Relaxed structures: P63mc ZnS(0001)A [4H polytype] on P-421m BaTe3(100)

8 cells of ZnS(0001)A on 3 of BaTe3(100), with [11-20] along [010]; the film is strained by +5.0% and +1.0% in the plane and −1.8% along its normal. The learned potential PET-MAD placed the film on the substrate, for up to three pairs of terminations. DFT then relaxed up to 6 Å on each side of the interface, with the rest of the substrate held and the rest of the film rigid, and the same atoms of each slab alone.

The interface (18 Ba, 64 S, 54 Te and 64 Zn atoms), relaxed in r2SCAN+rVV10:
200
Lattice="0 7.9709 0 -13.2792 0 0 0 0 61.44" pbc="T T F"
Te -11.101 1.982 6.798
Te -6.675 1.982 6.798
Te -2.248 1.982 6.798
Te -9.348 0.34 8.235
Te -4.922 0.34 8.235
Te -0.496 0.34 8.235
Ba -13.275 3.974 8.797
Ba -8.849 3.974 8.797
Ba -4.423 3.974 8.797
Te -11.026 6.573 9.858
Te -6.599 6.573 9.858
Te -2.173 6.573 9.858
Te -11.057 2.357 10.924
Te -6.63 2.357 10.924
Te -2.204 2.357 10.924
Ba -8.853 0 12.473
Ba -4.426 0 12.473
Ba 0 0 12.473
Te -12.742 3.985 12.473
Te -8.316 3.985 12.473
Te -3.889 3.985 12.473
Te -11.082 5.586 14.074
Te -6.655 5.586 14.074
Te -2.229 5.586 14.074
Te -11.05 1.601 14.858
Te -6.624 1.601 14.858
Te -2.197 1.601 14.858
Te -9.39 0 16.459
Te -4.964 0 16.459
Te -0.537 0 16.459
Ba -8.853 3.985 16.459
Ba -4.426 3.985 16.459
Ba 0 3.985 16.459
Te -11.05 6.37 18.059
Te -6.624 6.37 18.059
Te -2.197 6.37 18.059
Te -11.082 2.385 18.843
Te -6.655 2.385 18.843
Te -2.229 2.385 18.843
Ba -8.853 0 20.444
Ba -4.426 0 20.444
Ba 0 0 20.444
Te -12.742 3.985 20.444
Te -8.316 3.985 20.444
Te -3.889 3.985 20.444
Te -11.082 5.586 22.045
Te -6.655 5.586 22.045
Te -2.229 5.586 22.045
Te -11.05 1.601 22.829
Te -6.624 1.601 22.829
Te -2.197 1.601 22.829
Te -9.39 0 24.429
Te -4.964 0 24.429
Te -0.537 0 24.429
Ba -8.853 3.985 24.429
Ba -4.426 3.985 24.429
Ba 0 3.985 24.429
Te -11.041 6.355 26.02
Te -2.2 6.359 26.037
Te -6.637 6.374 26.059
Te -2.13 2.487 26.712
Te -11.102 2.484 26.848
Te -6.746 2.458 26.81
Ba -4.322 0.264 28.14
Ba -8.891 0.125 28.238
Ba -0.075 0.095 28.274
Te -3.822 3.952 28.389
Te -12.738 4.069 28.506
Te -7.441 4.215 28.863
Te -11.162 5.884 29.973
S -8.885 2.784 30.169
Te -2.131 4.98 30.311
S -2.24 0.776 30.402
Te -6.447 7.361 30.561
Zn -2.268 2.736 31.671
Zn -8.54 3.331 32.399
Zn -5.259 5.489 32.447
Zn -1.823 7.612 32.407
Zn -5.356 1.174 32.51
Zn -11.864 5.543 32.476
Zn -8.303 7.38 32.566
S -4.282 3.284 32.921
Zn -11.809 1.511 32.997
S -0.762 5.658 33.093
S -10.627 7.512 33.139
S -10.762 3.527 33.195
S -7.488 5.274 33.242
S -0.764 1.617 33.25
S -4.058 7.348 33.274
S -7.504 1.452 33.356
Zn -4.133 3.402 35.318
Zn -0.84 5.522 35.402
Zn -10.8 3.506 35.543
Zn -10.769 7.466 35.523
Zn -7.463 1.469 35.645
Zn -0.835 1.538 35.565
Zn -7.462 5.387 35.563
Zn -4.121 7.389 35.574
S -3.083 1.46 36.219
S -6.334 3.441 36.246
S -13.037 3.54 36.235
S -3.062 5.377 36.2
S -9.712 5.478 36.237
S -6.393 7.406 36.245
S -13.017 7.493 36.22
S -9.733 1.499 36.253
Zn -9.665 1.474 38.567
Zn -3.025 1.474 38.567
Zn -12.984 3.467 38.567
Zn -6.345 3.467 38.567
Zn -9.665 5.46 38.567
Zn -3.025 5.46 38.567
Zn -12.984 7.452 38.567
Zn -6.345 7.452 38.567
S -7.424 1.475 39.287
S -0.784 1.475 39.287
S -10.744 3.468 39.287
S -4.104 3.468 39.287
S -7.424 5.46 39.287
S -0.784 5.46 39.287
S -10.744 7.453 39.287
S -4.104 7.453 39.287
Zn -7.421 1.477 41.617
Zn -0.782 1.477 41.617
Zn -10.741 3.47 41.617
Zn -4.101 3.47 41.617
Zn -7.421 5.463 41.617
Zn -0.782 5.463 41.617
Zn -10.741 7.455 41.617
Zn -4.101 7.455 41.617
S -11.818 1.478 42.334
S -5.178 1.478 42.334
S -8.498 3.471 42.334
S -1.859 3.471 42.334
S -11.818 5.463 42.334
S -5.178 5.463 42.334
S -8.498 7.456 42.334
S -1.859 7.456 42.334
Zn -11.838 1.477 44.671
Zn -5.199 1.477 44.671
Zn -8.519 3.47 44.671
Zn -1.879 3.47 44.671
Zn -11.838 5.463 44.671
Zn -5.199 5.463 44.671
Zn -8.519 7.455 44.671
Zn -1.879 7.455 44.671
S -7.439 1.477 45.391
S -0.8 1.477 45.391
S -10.759 3.47 45.391
S -4.12 3.47 45.391
S -7.439 5.462 45.391
S -0.8 5.462 45.391
S -10.759 7.455 45.391
S -4.12 7.455 45.391
Zn -7.442 1.473 47.721
Zn -0.802 1.473 47.721
Zn -10.762 3.466 47.721
Zn -4.122 3.466 47.721
Zn -7.442 5.459 47.721
Zn -0.802 5.459 47.721
Zn -10.762 7.452 47.721
Zn -4.122 7.452 47.721
S -9.685 1.473 48.438
S -3.045 1.473 48.438
S -13.005 3.466 48.438
S -6.365 3.466 48.438
S -9.685 5.459 48.438
S -3.045 5.459 48.438
S -13.005 7.452 48.438
S -6.365 7.452 48.438
Zn -9.664 1.46 50.78
Zn -3.026 1.496 50.78
Zn -12.971 3.47 50.757
Zn -6.317 3.472 50.782
Zn -3.024 5.446 50.78
Zn -9.665 5.482 50.78
Zn -12.957 7.457 50.782
Zn -6.331 7.455 50.757
S -7.418 1.491 51.502
S -0.781 1.467 51.504
S -10.713 3.472 51.499
S -4.091 3.472 51.472
S -7.421 5.452 51.504
S -0.779 5.476 51.502
S -10.73 7.457 51.472
S -4.073 7.458 51.499
Zn -7.146 1.042 53.76
Zn -0.508 1.925 53.761
Zn -11.168 3.478 53.775
Zn -4.068 3.481 53.825
Zn -0.507 5.027 53.76
Zn -7.148 5.91 53.761
Zn -10.708 7.466 53.825
Zn -4.529 7.464 53.775
S -11.763 1.469 54.634
S -5.123 1.504 54.626
S -11.763 5.489 54.626
S -5.124 5.455 54.634
S -1.868 3.476 54.654
S -8.508 7.462 54.654

The strained slab of P63mc ZnS(0001)A [4H polytype] alone (64 S and 64 Zn atoms), relaxed in r2SCAN+rVV10:
128
Lattice="0 7.9709 0 -13.2792 0 0 0 0 38.4" pbc="T T F"
S -9.656 1.476 7.323
S -3.017 1.5 7.322
Zn -11.45 1.475 8.841
Zn -4.811 1.49 8.842
Zn -8.662 3.086 8.772
Zn -2.013 3.106 8.776
Zn -8.66 7.839 8.773
Zn -2.029 7.861 8.767
S -7.629 5.468 9.335
S -0.99 5.458 9.337
Zn -12.02 5.459 9.42
Zn -5.379 5.47 9.419
S -7.124 1.481 9.585
S -0.484 1.48 9.585
S -10.784 3.581 9.722
S -4.145 3.591 9.725
S -10.786 7.34 9.72
S -4.144 7.351 9.716
Zn -7.549 5.464 11.749
Zn -0.91 5.46 11.749
Zn -7.382 1.478 11.903
Zn -0.742 1.476 11.903
Zn -10.8 3.469 12.028
Zn -4.162 3.473 12.029
Zn -10.801 7.453 12.026
Zn -4.159 7.456 12.024
S -9.671 1.475 12.632
S -3.031 1.479 12.632
S -13.065 3.512 12.64
S -6.428 3.514 12.64
S -13.066 7.411 12.639
S -6.425 7.413 12.639
S -9.702 5.462 12.675
S -3.062 5.465 12.675
Zn -9.67 1.476 14.981
Zn -3.03 1.476 14.981
Zn -12.99 3.469 14.981
Zn -6.35 3.469 14.981
Zn -9.67 5.461 14.981
Zn -3.03 5.461 14.981
Zn -12.99 7.454 14.981
Zn -6.35 7.454 14.981
S -7.429 1.477 15.7
S -0.789 1.477 15.7
S -10.749 3.469 15.7
S -4.109 3.469 15.7
S -7.429 5.462 15.7
S -0.789 5.462 15.7
S -10.749 7.455 15.7
S -4.109 7.455 15.7
Zn -7.426 1.479 18.031
Zn -0.787 1.479 18.031
Zn -10.746 3.472 18.031
Zn -4.107 3.472 18.031
Zn -7.426 5.465 18.031
Zn -0.787 5.465 18.031
Zn -10.746 7.457 18.031
Zn -4.107 7.457 18.031
S -11.823 1.48 18.748
S -5.184 1.48 18.748
S -8.504 3.473 18.748
S -1.864 3.473 18.748
S -11.823 5.465 18.748
S -5.184 5.465 18.748
S -8.504 7.458 18.748
S -1.864 7.458 18.748
Zn -11.844 1.479 21.085
Zn -5.204 1.479 21.085
Zn -8.524 3.472 21.085
Zn -1.884 3.472 21.085
Zn -11.844 5.465 21.085
Zn -5.204 5.465 21.085
Zn -8.524 7.457 21.085
Zn -1.884 7.457 21.085
S -7.445 1.479 21.805
S -0.805 1.479 21.805
S -10.764 3.471 21.805
S -4.125 3.471 21.805
S -7.445 5.464 21.805
S -0.805 5.464 21.805
S -10.764 7.457 21.805
S -4.125 7.457 21.805
Zn -7.447 1.475 24.134
Zn -0.807 1.475 24.134
Zn -10.767 3.468 24.134
Zn -4.127 3.468 24.134
Zn -7.447 5.461 24.134
Zn -0.807 5.461 24.134
Zn -10.767 7.453 24.134
Zn -4.127 7.453 24.134
S -9.69 1.475 24.851
S -3.05 1.475 24.851
S -13.01 3.468 24.851
S -6.37 3.468 24.851
S -9.69 5.461 24.851
S -3.05 5.461 24.851
S -13.01 7.453 24.851
S -6.37 7.453 24.851
Zn -9.669 1.462 27.193
Zn -3.031 1.498 27.194
Zn -12.976 3.472 27.171
Zn -6.323 3.474 27.196
Zn -3.029 5.448 27.193
Zn -9.671 5.484 27.194
Zn -12.962 7.459 27.196
Zn -6.336 7.457 27.171
S -7.424 1.493 27.916
S -0.786 1.469 27.918
S -10.718 3.474 27.912
S -4.096 3.474 27.886
S -7.426 5.454 27.918
S -0.784 5.478 27.916
S -10.735 7.459 27.886
S -4.078 7.459 27.912
Zn -7.152 1.044 30.173
Zn -0.513 1.926 30.174
Zn -11.174 3.48 30.189
Zn -4.073 3.483 30.239
Zn -0.512 5.029 30.173
Zn -7.153 5.912 30.174
Zn -10.713 7.468 30.239
Zn -4.534 7.466 30.189
S -11.768 1.471 31.047
S -5.129 1.506 31.039
S -11.768 5.491 31.039
S -5.129 5.457 31.047
S -1.873 3.478 31.067
S -8.513 7.464 31.067

The interface (18 Ba, 64 S, 54 Te and 64 Zn atoms), relaxed in r2SCAN+rVV10:
200
Lattice="0 7.9709 0 -13.2792 0 0 0 0 61.44" pbc="T T F"
Te -11.101 1.982 6.772
Te -6.675 1.982 6.772
Te -2.248 1.982 6.772
Te -9.348 0.34 8.21
Te -4.922 0.34 8.21
Te -0.496 0.34 8.21
Ba -13.275 3.974 8.772
Ba -8.849 3.974 8.772
Ba -4.423 3.974 8.772
Te -11.026 6.573 9.832
Te -6.599 6.573 9.832
Te -2.173 6.573 9.832
Te -11.057 2.357 10.898
Te -6.63 2.357 10.898
Te -2.204 2.357 10.898
Ba -8.853 0 12.447
Ba -4.426 0 12.447
Ba 0 0 12.447
Te -12.742 3.985 12.447
Te -8.316 3.985 12.447
Te -3.889 3.985 12.447
Te -11.082 5.586 14.048
Te -6.655 5.586 14.048
Te -2.229 5.586 14.048
Te -11.05 1.601 14.832
Te -6.624 1.601 14.832
Te -2.197 1.601 14.832
Te -9.39 0 16.433
Te -4.964 0 16.433
Te -0.537 0 16.433
Ba -8.853 3.985 16.433
Ba -4.426 3.985 16.433
Ba 0 3.985 16.433
Te -11.05 6.37 18.034
Te -6.624 6.37 18.034
Te -2.197 6.37 18.034
Te -11.082 2.385 18.817
Te -6.655 2.385 18.817
Te -2.229 2.385 18.817
Ba -8.853 0 20.418
Ba -4.426 0 20.418
Ba 0 0 20.418
Te -12.742 3.985 20.418
Te -8.316 3.985 20.418
Te -3.889 3.985 20.418
Te -11.082 5.586 22.019
Te -6.655 5.586 22.019
Te -2.229 5.586 22.019
Te -11.05 1.601 22.803
Te -6.624 1.601 22.803
Te -2.197 1.601 22.803
Te -9.39 0 24.404
Te -4.964 0 24.404
Te -0.537 0 24.404
Ba -8.853 3.985 24.404
Ba -4.426 3.985 24.404
Ba 0 3.985 24.404
Te -6.626 6.348 25.96
Te -2.136 6.33 26.032
Te -11.102 6.399 25.991
Te -2.112 2.332 26.727
Te -6.759 2.38 26.835
Te -11.039 2.554 26.885
Te -3.946 3.791 28.249
Ba -8.919 7.942 28.198
Ba -4.235 0.002 28.252
Te -12.952 3.902 28.511
Te -8.322 4.066 28.455
Ba -13.142 0.182 28.665
Te -6.525 5.847 29.815
Te -2.339 5.099 30.055
Te -11.207 5.418 30.216
S -2.233 0.833 30.316
S -10.562 1.228 30.476
Zn -10.391 3.213 31.644
Zn -2.985 0.147 32.299
Zn -9.793 0.208 32.417
Zn -3.034 4.173 32.423
Zn -6.651 6.026 32.45
Zn -12.947 5.896 32.563
S -5.313 0.038 33.04
Zn -0.036 1.891 32.98
Zn -6.39 2.078 32.981
S -8.66 2.205 33.14
S -5.324 4.125 33.136
S -8.839 6.181 33.087
S -12.082 3.817 33.248
S -1.94 6.149 33.227
S -12.072 7.962 33.288
S -2.233 2.173 33.364
Zn -5.329 0.062 35.444
Zn -8.702 6.166 35.384
Zn -8.693 2.167 35.483
Zn -5.343 4.129 35.503
Zn -1.984 6.114 35.546
Zn -11.985 0.041 35.608
Zn -11.94 4.007 35.582
Zn -2.09 2.143 35.656
S -6.408 2.093 36.196
S -9.716 4.144 36.249
S -6.456 6.098 36.214
S -3.119 0.1 36.263
S -9.737 0.16 36.252
S -13.088 2.052 36.284
S -3.124 4.157 36.281
S -13.037 6.012 36.276
Zn -9.723 0.108 38.583
Zn -3.083 0.108 38.583
Zn -13.043 2.101 38.583
Zn -6.403 2.101 38.583
Zn -9.723 4.093 38.583
Zn -3.083 4.093 38.583
Zn -13.043 6.086 38.583
Zn -6.403 6.086 38.583
S -7.48 0.109 39.299
S -0.841 0.109 39.299
S -10.8 2.101 39.299
S -4.16 2.101 39.299
S -7.48 4.094 39.299
S -0.841 4.094 39.299
S -10.8 6.087 39.299
S -4.16 6.087 39.299
Zn -7.5 0.108 41.636
Zn -0.861 0.108 41.636
Zn -10.82 2.101 41.636
Zn -4.181 2.101 41.636
Zn -7.5 4.093 41.636
Zn -0.861 4.093 41.636
Zn -10.82 6.086 41.636
Zn -4.181 6.086 41.636
S -9.741 0.107 42.356
S -3.101 0.107 42.356
S -13.061 2.1 42.356
S -6.421 2.1 42.356
S -9.741 4.093 42.356
S -3.101 4.093 42.356
S -13.061 6.086 42.356
S -6.421 6.086 42.356
Zn -9.743 0.104 44.686
Zn -3.104 0.104 44.686
Zn -13.063 2.097 44.686
Zn -6.424 2.097 44.686
Zn -9.743 4.089 44.686
Zn -3.104 4.089 44.686
Zn -13.063 6.082 44.686
Zn -6.424 6.082 44.686
S -11.986 0.104 45.403
S -5.347 0.104 45.403
S -8.667 2.097 45.403
S -2.027 2.097 45.403
S -11.986 4.089 45.403
S -5.347 4.089 45.403
S -8.667 6.082 45.403
S -2.027 6.082 45.403
Zn -11.966 0.105 47.74
Zn -5.327 0.105 47.74
Zn -8.646 2.097 47.74
Zn -2.007 2.097 47.74
Zn -11.966 4.09 47.74
Zn -5.327 4.09 47.74
Zn -8.646 6.083 47.74
Zn -2.007 6.083 47.74
S -9.725 0.105 48.459
S -3.086 0.105 48.459
S -13.045 2.098 48.459
S -6.406 2.098 48.459
S -9.725 4.091 48.459
S -3.086 4.091 48.459
S -13.045 6.084 48.459
S -6.406 6.084 48.459
Zn -9.673 0.113 50.789
Zn -3.062 0.114 50.809
Zn -13.024 2.122 50.792
Zn -6.384 2.091 50.792
Zn -9.701 4.1 50.809
Zn -3.034 4.098 50.789
Zn -13.024 6.076 50.792
Zn -6.385 6.108 50.792
S -7.448 0.115 51.478
S -0.817 0.114 51.51
S -10.772 2.104 51.52
S -4.133 2.11 51.519
S -7.456 4.1 51.51
S -0.809 4.1 51.478
S -10.772 6.095 51.519
S -4.132 6.09 51.52
Zn -7.493 0.117 53.839
Zn -0.399 0.119 53.797
Zn -11.054 1.67 53.784
Zn -4.413 2.547 53.783
Zn -7.039 4.104 53.797
Zn -0.853 4.103 53.839
Zn -4.414 5.655 53.784
Zn -11.052 6.533 53.783
S -9.692 0.116 54.676
S -13.078 2.126 54.654
S -6.439 2.094 54.65
S -3.053 4.102 54.676
S -13.079 6.079 54.65
S -6.438 6.112 54.654

The strained slab of P63mc ZnS(0001)A [4H polytype] alone (64 S and 64 Zn atoms), relaxed in r2SCAN+rVV10:
128
Lattice="0 7.9709 0 -13.2792 0 0 0 0 38.4" pbc="T T F"
S -10.451 1.416 7.105
S -0.894 7.353 7.177
Zn -12.481 0.717 7.666
Zn -10.516 3.01 8.726
Zn -2.297 0.073 8.892
Zn -13.191 6.112 9.039
Zn -9.776 0.12 9.081
S -8.743 6.093 9.619
Zn -6.536 6.301 9.637
S -5.194 0.158 9.695
Zn -6.447 2.055 9.695
S -1.951 2.132 9.749
Zn -3.184 3.979 9.686
S -12.175 4.135 9.651
S -5.457 4.153 9.758
S -8.688 2.085 9.911
S -11.984 7.957 9.914
S -2.13 5.977 9.965
Zn -11.981 4.133 11.951
Zn -8.756 6.12 11.963
Zn -5.268 0.112 12.084
Zn -1.959 2.054 12.062
Zn -12.021 0.137 12.195
Zn -8.733 2.135 12.221
Zn -5.368 4.131 12.191
Zn -2.014 6.079 12.261
S -6.416 2.1 12.827
S -9.766 4.146 12.833
S -6.455 6.129 12.799
S -9.751 0.113 12.868
S -3.079 0.12 12.868
S -13.04 2.151 12.851
S -3.116 4.052 12.854
S -13.05 6.077 12.874
Zn -9.713 0.119 15.177
Zn -3.073 0.119 15.177
Zn -13.032 2.112 15.177
Zn -6.393 2.112 15.177
Zn -9.713 4.104 15.177
Zn -3.073 4.104 15.177
Zn -13.032 6.097 15.177
Zn -6.393 6.097 15.177
S -7.47 0.12 15.894
S -0.83 0.12 15.894
S -10.79 2.112 15.894
S -4.15 2.112 15.894
S -7.47 4.105 15.894
S -0.83 4.105 15.894
S -10.79 6.098 15.894
S -4.15 6.098 15.894
Zn -7.49 0.119 18.231
Zn -0.851 0.119 18.231
Zn -10.81 2.112 18.231
Zn -4.17 2.112 18.231
Zn -7.49 4.104 18.231
Zn -0.851 4.104 18.231
Zn -10.81 6.097 18.231
Zn -4.17 6.097 18.231
S -9.731 0.118 18.951
S -3.091 0.118 18.951
S -13.051 2.111 18.951
S -6.411 2.111 18.951
S -9.731 4.104 18.951
S -3.091 4.104 18.951
S -13.051 6.097 18.951
S -6.411 6.097 18.951
Zn -9.733 0.115 21.281
Zn -3.094 0.115 21.281
Zn -13.053 2.108 21.281
Zn -6.413 2.108 21.281
Zn -9.733 4.1 21.281
Zn -3.094 4.1 21.281
Zn -13.053 6.093 21.281
Zn -6.413 6.093 21.281
S -11.976 0.115 21.997
S -5.337 0.115 21.997
S -8.656 2.108 21.997
S -2.017 2.108 21.997
S -11.976 4.1 21.997
S -5.337 4.1 21.997
S -8.656 6.093 21.997
S -2.017 6.093 21.997
Zn -11.956 0.116 24.335
Zn -5.316 0.116 24.335
Zn -8.636 2.108 24.335
Zn -1.997 2.108 24.335
Zn -11.956 4.101 24.335
Zn -5.316 4.101 24.335
Zn -8.636 6.094 24.335
Zn -1.997 6.094 24.335
S -9.715 0.116 25.054
S -3.076 0.116 25.054
S -13.035 2.109 25.054
S -6.396 2.109 25.054
S -9.715 4.102 25.054
S -3.076 4.102 25.054
S -13.035 6.095 25.054
S -6.396 6.095 25.054
Zn -9.663 0.124 27.384
Zn -3.051 0.125 27.404
Zn -13.014 2.133 27.387
Zn -6.374 2.102 27.387
Zn -9.691 4.111 27.404
Zn -3.023 4.109 27.384
Zn -13.014 6.087 27.387
Zn -6.375 6.119 27.387
S -7.438 0.126 28.072
S -0.807 0.125 28.104
S -10.762 2.115 28.114
S -4.122 2.12 28.114
S -7.446 4.111 28.104
S -0.799 4.111 28.072
S -10.762 6.106 28.114
S -4.122 6.101 28.114
Zn -7.483 0.128 30.433
Zn -0.389 0.13 30.391
Zn -11.043 1.681 30.379
Zn -4.402 2.558 30.377
Zn -7.029 4.115 30.391
Zn -0.843 4.114 30.433
Zn -4.404 5.666 30.379
Zn -11.042 6.544 30.377
S -13.068 2.137 31.249
S -6.429 2.105 31.245
S -13.069 6.09 31.245
S -6.428 6.123 31.249
S -9.682 0.127 31.271
S -3.042 4.113 31.271
